Relaxed crystal structures

HfW15C16 (Fmm2), relaxed in r2SCAN:
{"group": "Fmm2", "cell": {"a": 11.369, "b": 11.709, "c": 10.143}, "sites": [["Hf", "4a", 0, 0, 0], ["W", "4a", 0, 0, 0.4999], ["W", "8b", 0.25, 0.25, 0.0012], ["W", "8c", 0, 0.1254, 0.7488], ["W", "8c", 0, 0.1259, 0.2517], ["W", "8c", 0, 0.2487, 0.5002], ["W", "8d", 0.2496, 0, 0.4998], ["W", "16e", 0.25, 0.1251, 0.2497], ["C", "8d", 0.1246, 0, 0.3332], ["C", "8d", 0.1293, 0, 0.8292], ["C", "16e", 0.1243, 0.2496, 0.8339], ["C", "16e", 0.1251, 0.1248, 0.5832], ["C", "16e", 0.1295, 0.1282, 0.0857]]}

W15RhC16 (Fmm2), relaxed in r2SCAN:
{"group": "Fmm2", "cell": {"a": 11.309, "b": 11.649, "c": 10.096}, "sites": [["W", "4a", 0, 0, 0], ["W", "8b", 0.25, 0.25, 0.0005], ["W", "8c", 0, 0.1238, 0.7503], ["W", "8c", 0, 0.1258, 0.2504], ["W", "8c", 0, 0.2495, 0.4987], ["W", "8d", 0.2494, 0, 0.4997], ["W", "16e", 0.2498, 0.1242, 0.7495], ["Rh", "4a", 0, 0, 0.4989], ["C", "8d", 0.1253, 0, 0.1658], ["C", "8d", 0.1257, 0, 0.6715], ["C", "16e", 0.1235, 0.2498, 0.1663], ["C", "16e", 0.1254, 0.1247, 0.9173], ["C", "16e", 0.1262, 0.1285, 0.4139]]}

YW15C16 (Fmm2), relaxed in r2SCAN:
{"group": "Fmm2", "cell": {"a": 11.407, "b": 11.771, "c": 10.187}, "sites": [["Y", "4a", 0, 0, 0], ["W", "4a", 0, 0, 0.5], ["W", "8b", 0.25, 0.25, 0.0016], ["W", "8c", 0, 0.1258, 0.7466], ["W", "8c", 0, 0.1279, 0.2537], ["W", "8c", 0, 0.2465, 0.5014], ["W", "8d", 0.2484, 0, 0.4991], ["W", "16e", 0.2498, 0.1254, 0.2498], ["C", "8d", 0.1234, 0, 0.3324], ["C", "8d", 0.1329, 0, 0.8241], ["C", "16e", 0.1231, 0.2488, 0.8344], ["C", "16e", 0.1253, 0.1245, 0.583], ["C", "16e", 0.1328, 0.1317, 0.088]]}

W15PtC16 (Fmm2), relaxed in r2SCAN:
{"group": "Fmm2", "cell": {"a": 11.326, "b": 11.668, "c": 10.122}, "sites": [["W", "4a", 0, 0, 0], ["W", "8b", 0.25, 0.25, 0.0004], ["W", "8c", 0, 0.1231, 0.7501], ["W", "8c", 0, 0.1264, 0.2492], ["W", "8c", 0, 0.2499, 0.4983], ["W", "8d", 0.2493, 0, 0.5002], ["W", "16e", 0.2499, 0.1239, 0.7501], ["Pt", "4a", 0, 0, 0.4934], ["C", "8d", 0.1252, 0, 0.1659], ["C", "8d", 0.1291, 0, 0.675], ["C", "16e", 0.1232, 0.2499, 0.666], ["C", "16e", 0.1254, 0.1244, 0.9176], ["C", "16e", 0.1281, 0.131, 0.4122]]}

W15IrC16 (Fmm2), relaxed in r2SCAN:
{"group": "Fmm2", "cell": {"a": 11.311, "b": 11.65, "c": 10.093}, "sites": [["W", "4a", 0, 0, 0], ["W", "8b", 0.25, 0.25, 0.0009], ["W", "8c", 0, 0.1242, 0.7506], ["W", "8c", 0, 0.1255, 0.2503], ["W", "8c", 0, 0.2499, 0.4993], ["W", "8d", 0.2498, 0, 0.9998], ["W", "16e", 0.2498, 0.1244, 0.7495], ["Ir", "4a", 0, 0, 0.4999], ["C", "8d", 0.1254, 0, 0.166], ["C", "8d", 0.1247, 0, 0.67], ["C", "16e", 0.1239, 0.2496, 0.1666], ["C", "16e", 0.1254, 0.1248, 0.9172], ["C", "16e", 0.1253, 0.1273, 0.4148]]}

ZrW15C16 (Fmm2), relaxed in r2SCAN:
{"group": "Fmm2", "cell": {"a": 11.377, "b": 11.72, "c": 10.152}, "sites": [["Zr", "4a", 0, 0, 0], ["W", "4a", 0, 0, 0.5], ["W", "8b", 0.25, 0.25, 0.0012], ["W", "8c", 0, 0.1254, 0.7485], ["W", "8c", 0, 0.1261, 0.252], ["W", "8c", 0, 0.2483, 0.5003], ["W", "8d", 0.2493, 0, 0.4998], ["W", "16e", 0.25, 0.1252, 0.2498], ["C", "8d", 0.1245, 0, 0.3332], ["C", "8d", 0.1298, 0, 0.8282], ["C", "16e", 0.1242, 0.2496, 0.8339], ["C", "16e", 0.1251, 0.1248, 0.5832], ["C", "16e", 0.13, 0.1289, 0.0862]]}
